Relaxed structures: amorphous Hf85Ta10Al5 oxide

A learned potential made each cell by melting and quenching, and DFT then relaxed it at 0 K.

A cell of the glass, with its volume free (AlHf28O65Ta3), relaxed in r2SCAN+rVV10:
97
Lattice="10.782 0 0 0 10.782 0 0 0 10.782" pbc="T T T"
O 0.459 3.339 0.009
O 5.344 5.623 0.094
O 10.622 0.364 0.27
O 10.488 7.372 0.258
O 4.754 8.513 0.334
O 2.593 0.888 0.426
O 8.469 5.904 0.524
Al 4.236 6.914 0.61
O 7.846 8.388 0.893
Ta 1.328 10.314 0.967
Hf 5.201 10.217 1.181
O 7.147 0.102 1.324
O 6.724 4.068 1.768
O 9.167 2.327 1.91
Hf 9.974 6.12 1.904
O 5.099 1.513 2.036
Hf 7.091 1.997 2.169
O 3.421 10.245 2.236
O 3.67 6.887 2.287
O 1.385 8.774 2.293
O 0.981 5.634 2.387
O 2.763 3.509 2.472
Hf 7.923 9.423 2.511
O 9.846 10.163 2.471
Hf 3.153 1.649 2.594
O 1.212 0.877 2.651
O 5.831 9.236 3.011
O 9.583 7.667 3.062
Hf 10.163 1.332 3.345
Hf 2.696 5.328 3.302
Hf 3.206 8.595 3.427
Ta 6.528 4.972 3.47
O 8.941 5.166 3.463
O 6.863 6.898 3.553
O 7.974 0.71 3.745
O 4.749 4.746 3.726
Hf 0.094 9.135 3.849
O 7.227 3.12 3.991
O 10.399 2.78 4.629
O 2.491 7.077 4.636
O 8.087 8.973 4.576
O 3.411 1.537 4.67
O 1.864 9.679 4.677
Hf 8.714 6.806 4.838
O 10.225 0.025 4.974
Hf 6.052 8.349 5.008
O 4.248 9.334 5.075
Hf 8.774 3.684 5.305
O 2.512 4.692 5.271
O 7.253 5.186 5.261
O 10.421 7.944 5.468
O 4.959 6.798 5.725
Hf 8.205 10.727 5.681
Hf 3.61 3.202 5.999
Hf 3.046 10.692 6.003
O 9.723 5.462 6.068
O 7.403 7.338 6.353
O 6.446 9.889 6.428
O 8.581 1.827 6.458
O 5.23 4.018 6.502
Hf 3.103 6.343 6.493
Hf 6.383 5.681 7.092
Hf 0.178 8.781 7.122
O 1.266 10.517 7.074
O 3.233 1.67 7.235
O 7.954 4.104 7.225
O 9.431 10.138 7.254
Hf 10.516 1.212 7.427
O 10.681 3.313 7.572
O 1.84 7.557 7.633
O 2.782 4.563 7.734
O 3.965 10.064 7.806
O 6.355 1.081 8.015
Hf 9.567 5.227 8.075
O 4.659 6.288 8.069
Hf 7.614 2.523 8.442
Ta 5.845 10.119 8.365
O 10.071 7.635 8.536
O 7.749 6.135 8.828
O 9.194 1.325 8.942
O 1.165 1.486 8.881
Hf 1.349 3.54 9.04
O 6.068 3.978 8.98
O 0.528 5.424 9.065
O 7.103 8.969 9.1
Hf 3.163 0.951 9.223
Hf 4.235 4.79 9.319
O 8.908 3.892 9.547
O 3.321 2.946 9.643
Hf 1.23 7.242 9.728
O 4.964 0.174 9.986
Hf 8.508 7.651 10.03
O 1.716 9.207 10.227
O 2.907 6.239 10.333
Hf 7.17 4.573 10.648
Hf 9.693 2.169 10.75
O 7.448 2.448 10.732

A cell of the glass, with its volume free (Al2Hf27O67Ta4), relaxed in r2SCAN+rVV10:
100
Lattice="10.7293 0 0 0 10.7293 0 0 0 10.7293" pbc="T T T"
O 3.128 4.707 0.334
Hf 8.035 9.004 0.338
O 3.403 2.039 0.437
O 9.093 5.141 0.693
O 1.362 10.085 0.668
O 7.012 0.035 0.86
O 7.552 2.839 0.853
Hf 2.166 8.162 0.907
O 9.244 1.09 1.094
O 0.801 3.127 1.194
Hf 4.753 5.58 1.17
Hf 0.482 1.1 1.251
Hf 0.194 5.054 1.371
O 6.504 8.264 1.533
O 9.354 8.835 1.715
Hf 5.316 9.883 1.936
Hf 7.901 4.492 2.045
Hf 2.733 3.144 2.096
O 0.826 7.115 2.096
O 3.487 6.83 2.156
O 3.349 9.427 2.166
O 4.675 3.884 2.343
Hf 7.636 1.343 2.364
O 6.447 5.837 2.427
O 2.064 1.25 2.504
O 5.589 0.993 2.794
O 1.693 4.736 2.892
O 9.67 4.661 3.076
Al 6.647 7.463 3.197
O 0.216 10.33 3.153
Hf 10.242 8.284 3.381
O 7.257 3.052 3.479
O 8.377 7.425 3.729
O 5.676 8.936 3.725
Hf 2.331 10.361 3.694
O 8.54 0.377 3.821
Hf 2.312 6.461 3.872
Hf 5.333 2.665 4.038
O 3.285 2.549 4.082
O 1.672 8.449 4.214
O 10.58 2.41 4.292
Ta 10.188 0.668 4.745
O 0.326 6.566 4.717
Hf 10.685 4.467 4.855
O 6.211 6.849 4.964
O 3.782 10.342 5.101
O 3.718 7.011 5.243
O 1.973 4.816 5.327
O 1.262 0.055 5.398
O 9.861 8.819 5.445
O 5.849 1.394 5.564
Al 2.94 3.411 5.611
O 4.695 3.942 5.559
O 8.943 5.202 5.689
Hf 8.062 7.06 5.735
Hf 5.136 8.827 5.694
O 7.159 9.047 6.132
Hf 0.993 8.048 6.328
Hf 4.935 5.764 6.408
O 9.427 0.66 6.454
O 2.083 2.294 6.632
O 10.407 3.503 6.745
Hf 2.802 0.26 6.898
O 2.622 8.896 7.079
O 6.887 5.634 7.155
Hf 8.7 9.709 7.322
Ta 5.965 1.382 7.41
Hf 8.507 4.084 7.398
O 4.93 10.187 7.405
O 6.834 3.013 7.538
O 5.141 7.554 7.465
O 8.611 7.597 7.633
O 1.039 6.495 7.664
O 0.926 0.522 7.768
O 3.783 5.17 7.865
O 10.633 8.889 7.884
O 4.1 1.725 7.999
O 7.423 0.376 8.133
Ta 0.507 2.367 8.125
O 9.268 2.538 8.781
O 8.89 5.346 8.776
O 1.613 3.576 8.921
Hf 4.443 8.769 8.917
Hf 7.09 6.636 9.008
Hf 10.274 6.942 9.019
O 2.883 10.428 9.047
Hf 2.441 5.37 9.267
Hf 0.67 10.088 9.43
O 6.395 8.506 9.5
O 9.165 10.217 9.613
O 5.975 1.594 9.694
Ta 4.169 1.043 9.891
O 0.5 1.346 9.973
Hf 8.083 1.422 10.025
O 3.341 7.416 10.078
O 0.756 8.167 10.132
O 8.622 7.366 10.171
O 0.669 5.721 10.253
O 5.939 5.689 10.307
O 4.643 10.074 10.671

A cell of the glass, with its volume free (AlHf29O67Ta3), relaxed in r2SCAN+rVV10:
100
Lattice="10.6973 0 0 0 10.6973 0 0 0 10.6973" pbc="T T T"
Hf 2.455 8.734 0.102
O 10.366 5.733 0.31
Hf 9.787 3.545 0.454
Hf 3.941 5.413 0.477
Hf 7.121 8.903 0.493
Hf 4.641 0.947 0.552
O 0.511 1.945 0.566
O 2.094 4.429 0.647
O 3.761 9.875 1.015
O 3.147 2.175 1.236
O 6.1 2.36 1.348
Hf 6.804 4.261 1.306
O 1.039 7.738 1.283
O 8.703 7.87 1.293
O 6.489 10.57 1.492
O 9.177 0.159 1.594
Al 7.676 1.381 1.572
Hf 1.005 5.693 1.765
O 8.397 3.125 1.992
O 5.982 7.917 2.093
O 5.115 5.002 2.187
O 2.911 6.359 2.171
O 0.027 3.867 2.349
Hf 1.523 2.193 2.428
O 7.709 5.771 2.701
O 1.911 0.428 3.174
Hf 9.08 7.411 3.206
O 4.793 0.698 3.334
O 10.452 8.985 3.332
Hf 5.745 9.562 3.296
O 7.805 1.157 3.472
Hf 5.945 6.31 3.528
O 0.178 6.372 3.506
Ta 9.45 10.537 3.462
O 7.918 9.158 3.558
O 10.438 1.517 3.674
Hf 2.682 7.451 3.841
O 3.765 9.067 3.8
Hf 9.096 3.024 3.891
O 2.138 3.357 3.981
O 7.066 3.284 4.417
Hf 3.123 0.209 4.646
O 4.076 6.315 4.599
Hf 5.983 1.653 4.739
O 6.085 7.976 4.757
O 9.168 4.708 4.967
O 6.324 10.443 5.148
O 6.494 5.461 5.339
O 8.91 7.376 5.257
O 3.997 1.952 5.368
Hf 10.577 6.012 5.531
O 1.586 7.324 5.457
O 9.144 10.286 5.537
Hf 7.555 8.879 5.779
Ta 2.309 3.178 5.853
O 1.457 1.358 5.988
O 9.131 2.412 5.978
Hf 7.638 3.984 6.338
O 0.979 4.441 6.28
O 2.874 9.767 6.287
O 3.832 4.228 6.535
Hf 4.894 5.934 6.481
Hf 10.102 0.85 6.838
O 6.505 2.157 6.809
O 0.041 6.886 7.264
O 3.677 7.266 7.425
Hf 1.721 8.142 7.389
O 0.62 9.823 7.411
O 6.538 9.452 7.509
O 4.624 0.754 7.614
O 6.234 7.004 7.593
O 8.73 4.975 7.742
O 2.61 2.543 7.839
O 6.075 4.494 7.776
Hf 2.426 0.385 7.879
Hf 4.668 2.916 8.087
Ta 6.494 0.582 8.239
O 8.524 0.679 8.172
O 0.513 1.256 8.651
Hf 5.03 8.339 8.667
Hf 10.388 5.675 8.824
O 2.992 9.275 8.852
Hf 7.199 5.833 9.083
O 8.93 6.97 9.322
O 1.067 7.346 9.342
O 0.278 3.82 9.401
O 5.861 1.921 9.499
O 3.764 3.939 9.616
O 3.17 1.071 9.736
O 5.785 10.101 9.766
Hf 2.045 2.785 9.956
O 6.392 7.572 9.959
Hf 9.911 0.498 10.092
O 8.741 9.52 10.06
O 3.798 7.219 10.301
O 8.168 4.558 10.454
O 5.815 5.15 10.459
O 0.66 9.777 10.497
O 8.585 1.895 10.628
Hf 10.168 8.069 10.588

A cell of the glass, with its volume free (Al3Hf28O68Ta3), relaxed in r2SCAN+rVV10:
102
Lattice="10.7254 0 0 0 10.7254 0 0 0 10.7254" pbc="T T T"
O 10.269 1.663 0.115
O 8.003 3.465 0.075
O 6.344 0.638 0.224
Hf 2.297 6.209 0.208
O 6.362 8.805 0.425
O 5.039 3.893 0.559
Hf 8.208 1.487 0.747
O 3.627 1.573 0.727
Hf 10.665 3.499 1.03
O 3.842 7.538 1.019
Hf 6.803 4.749 1.2
O 0.555 5.586 1.219
O 10.119 7.896 1.154
Al 4.955 0.554 1.284
Hf 8.177 8.642 1.348
Hf 2.177 9.199 1.607
O 7.807 6.565 1.674
Hf 3.302 3.346 1.791
O 3.073 5.311 1.89
O 8.505 10.548 1.989
O 1.449 2.925 2.109
O 3.927 10.061 2.12
O 9.222 4.491 2.162
O 0.721 10.281 2.232
O 9.5 2.128 2.458
Hf 9.919 6.414 2.545
O 6.978 3.061 2.617
O 5.797 5.626 2.908
Hf 4.07 6.703 2.903
O 5.576 0.898 2.96
O 2.225 7.814 3.014
O 8.7 8.139 3.323
O 5.497 8.237 3.307
Hf 10.046 0.226 3.451
O 3.908 3.435 3.723
Ta 8.644 3.472 3.787
Hf 7.126 7.007 3.869
Ta 4.954 9.991 4.029
Hf 5.613 2.56 4.218
O 8.619 5.595 4.215
O 0.248 6.562 4.277
O 0.788 1.126 4.565
O 8.843 1.738 4.822
O 10.279 3.806 4.77
O 3.424 6.187 4.786
O 3.42 9.189 4.891
O 0.747 9.287 4.884
O 7.08 3.865 4.994
O 4.091 0.884 5.123
Hf 1.843 7.493 5.123
O 6.458 10.071 5.074
O 9.132 10.103 5.17
Hf 2.16 10.712 5.648
O 6.819 7.403 5.697
O 6.489 1.672 5.864
Hf 3.095 4.391 5.873
Hf 9.931 5.622 5.89
O 1.899 2.873 6.05
Hf 10.691 2.261 6.12
O 4.88 3.365 6.172
Ta 7.865 0.386 6.267
O 1.376 5.597 6.389
Al 6.515 4.268 6.668
Hf 10.29 9.19 6.651
O 10.011 7.295 6.906
O 1.868 8.599 6.926
O 0.584 0.313 6.979
O 7.987 5.431 7.046
Hf 4.85 1.39 7.112
O 10.11 4.108 7.312
Al 6.777 6.825 7.301
O 9.147 1.536 7.362
O 5.479 5.593 7.401
O 8.452 9.741 7.541
O 3.154 0.276 7.556
O 6.29 0.199 7.759
O 3.138 4.314 7.915
O 6.737 3.527 8.287
Hf 1.143 4.469 8.377
O 0.989 2.307 8.475
O 6.494 8.015 8.55
O 0.084 9.332 8.741
Hf 2.338 9.391 8.731
O 4.437 2.305 8.862
Hf 8.586 4.446 8.947
Hf 10.396 0.734 9.025
Hf 4.947 4.37 9.155
O 1.06 6.26 9.244
Hf 7.079 9.889 9.337
O 4.133 9.043 9.379
O 8.958 6.27 9.455
Hf 2.65 1.943 9.641
O 8.455 0.647 9.66
O 3.84 6.047 9.657
O 10.373 4.055 9.801
O 1.699 0.19 9.92
Hf 10.292 7.652 9.858
O 6.372 5.683 10.136
Hf 5.212 7.504 10.11
O 8.68 8.894 10.136
O 2.267 3.82 10.403
O 1.67 8.236 10.578

A cell of the glass, with its volume free (AlHf28O65Ta3), relaxed in r2SCAN+rVV10:
97
Lattice="10.6188 0 0 0 10.6188 0 0 0 10.6188" pbc="T T T"
O 7.809 7.141 0.144
O 2.349 6.577 0.163
O 1.075 10.513 0.441
O 2.347 3.626 0.492
O 5.225 5.25 0.51
O 10.212 2.916 0.616
Hf 7.277 9.431 0.682
Hf 4.494 0.894 0.915
O 8.288 0.586 1.117
O 9.319 8.899 1.131
O 3.585 9.773 1.399
O 7.656 3.066 1.457
O 2.428 1.445 1.734
O 10.425 5.817 1.656
O 4.735 2.719 1.772
Hf 8.841 7.087 1.885
Hf 5.966 4.313 1.991
Hf 1.764 6.614 2.01
O 6 0.045 2.188
Hf 9.639 3.952 2.205
O 0.988 8.355 2.332
O 3.2 5.031 2.438
Hf 1.755 10.137 2.371
Ta 2.66 3.231 2.467
O 6.966 8.229 2.499
O 7.832 5.274 2.574
Hf 7.6 1.351 2.877
O 3.676 7.391 2.886
Hf 4.76 9.028 2.958
O 0.906 3.5 3.161
O 9.238 2.432 3.567
O 3.258 10.088 3.781
O 8.44 10.385 3.774
O 5.422 4.989 3.875
O 9.261 7.555 3.865
O 6.683 2.872 4.03
O 0.894 0.438 4.064
O 3.529 2.716 4.098
O 1.59 6.186 4.148
O 9.672 5.015 4.285
Hf 3.589 5.931 4.388
Hf 7.552 8.417 4.549
Hf 7.549 4.846 4.698
O 5.724 9.17 4.746
O 4.976 0.868 5.11
Hf 2.853 0.87 5.205
Hf 10.414 3.237 5.186
Hf 9.886 10.463 5.169
Hf 10.609 6.734 5.279
Hf 5.156 2.891 5.446
O 7.007 6.659 5.388
O 0.215 8.786 5.578
O 4.196 7.214 5.673
O 1.61 2.481 5.782
O 8.607 3.803 6.086
O 3.6 4.588 6.062
O 7.986 9.678 6.126
O 9.902 1.497 6.25
O 6.217 4.408 6.42
O 2.703 10.05 6.463
Hf 6.04 10.349 6.462
O 0.61 4.557 6.601
O 3.725 2.074 6.89
O 9.38 6.681 6.921
O 1.415 6.981 6.883
O 6.349 1.737 6.992
Hf 5.384 6.302 6.951
Ta 2.401 3.555 7.282
Hf 1.443 8.921 7.361
O 5.905 8.311 7.487
Hf 7.816 4.16 7.926
O 0.059 10.239 7.927
Al 10.254 1.417 8.021
Hf 0.317 5.913 8.245
O 4.943 10.455 8.18
O 6.907 6.005 8.276
O 1.224 2.252 8.44
O 9.006 2.639 8.472
O 4.049 3.738 8.607
Hf 5.103 1.944 8.664
O 1.909 4.835 8.722
O 4.286 6.667 8.669
Hf 8.291 7.291 8.814
Ta 4.557 8.654 8.922
O 2.716 8.903 8.957
O 9.191 5.302 9.067
O 10.477 7.771 9.116
O 6.691 3.211 9.315
O 8.188 9.34 9.418
O 9.92 0.959 9.761
O 3.468 1.401 9.901
Hf 10.195 9.59 10.044
Hf 3.539 5.174 10.062
O 6.184 0.982 10.294
Hf 8.2 2.076 10.317
Hf 1.329 1.888 10.458
O 5.471 8.825 10.525

A cell of the glass, with its volume free (Al2Hf28O69Ta4), relaxed in r2SCAN+rVV10:
103
Lattice="10.8994 0 0 0 10.8994 0 0 0 10.8994" pbc="T T T"
Hf 7.733 1.983 0.126
O 7.648 5.991 0.288
O 10.357 8.076 0.287
O 6.24 0.246 0.397
Hf 4.662 3.851 0.41
O 8.788 0.08 0.567
O 3.371 9.934 0.65
O 6.515 3.301 0.729
Hf 10.442 3.867 0.705
O 7.447 8.506 0.691
O 0.322 10.504 0.675
O 0.68 2.181 0.887
O 1.714 7.016 0.874
O 3.992 2.047 1.249
Hf 8.886 7.213 1.335
Hf 1.645 9.043 1.257
O 2.999 4.312 1.415
O 4.878 6.81 1.429
O 9.173 2.338 1.607
Hf 4.519 0.241 1.9
Ta 10.377 0.828 1.913
O 9.603 5.353 1.984
Hf 7.449 10.057 2.124
Hf 2.226 2.53 2.235
Hf 2.181 5.835 2.374
O 5.544 9.347 2.401
O 0.798 4.18 2.544
O 2.454 0.431 2.589
O 6.732 1.066 2.609
O 8.627 8.341 2.949
O 2.76 8.123 2.966
O 0.426 9.139 3.011
O 9.177 10.836 3.143
Hf 4.821 7.635 3.227
O 5.513 3.603 3.351
O 0.358 1.491 3.522
O 3.685 5.809 3.641
O 0.721 6.413 3.751
O 4.481 0.358 3.933
Hf 7.077 2.59 3.854
Ta 10.26 4.93 3.854
O 2.733 2.729 4.149
O 9.151 3.294 4.068
O 6.09 6.329 4.192
Al 4.963 4.852 4.429
Ta 1.362 8.331 4.436
O 7.17 9.827 4.462
O 9.023 6.083 4.625
Hf 2.6 0.826 4.697
Hf 9.086 9.393 4.706
O 4.586 8.643 5.11
Hf 10.396 2.133 5.443
O 0.415 4.188 5.386
O 1.725 9.899 5.42
O 6.718 1.445 5.484
O 6.868 4.096 5.53
O 10.641 8.142 5.499
Hf 5.572 10.541 5.485
O 2.398 7.068 5.644
O 9.943 0.045 5.781
Hf 7.364 6.013 5.778
O 4.215 5.103 6.048
O 3.855 0.607 6.307
O 1.227 1.487 6.329
O 8.294 8.126 6.42
Hf 2.027 5.086 6.455
Ta 4.042 7.456 6.655
O 9.068 2.549 6.784
O 5.941 7.127 6.861
Hf 7.106 2.637 7.179
O 8.741 5.588 7.24
Hf 10.025 7.154 7.231
O 5.055 2.676 7.309
O 6.185 9.89 7.327
Hf 0.466 10.634 7.336
O 2.581 3.62 7.576
O 0.826 6.149 7.683
O 3.464 8.839 7.664
Al 7.104 8.395 7.757
Hf 3.344 1.734 7.914
O 3.361 6.196 8.024
O 6.701 4.357 8.23
Hf 4.601 4.521 8.223
O 10.701 8.829 8.22
O 2.068 0.174 8.504
O 10.3 0.419 8.821
O 7.251 1.557 9.029
O 7.113 7.081 8.968
O 8.034 9.493 9.02
O 4.488 0.499 9.105
Hf 8.151 5.348 9.271
O 9.762 6.606 9.267
Hf 6.325 10.641 9.342
Hf 3.318 9.742 9.467
O 3.986 3.135 9.602
Hf 0.779 6.818 9.846
O 5.207 8.87 9.773
O 5.077 5.45 10.042
O 1.713 8.675 10.023
Hf 9.794 9.823 9.959
O 8.935 3.615 10.224
O 0.698 4.968 10.507
Hf 5.986 7.229 10.72
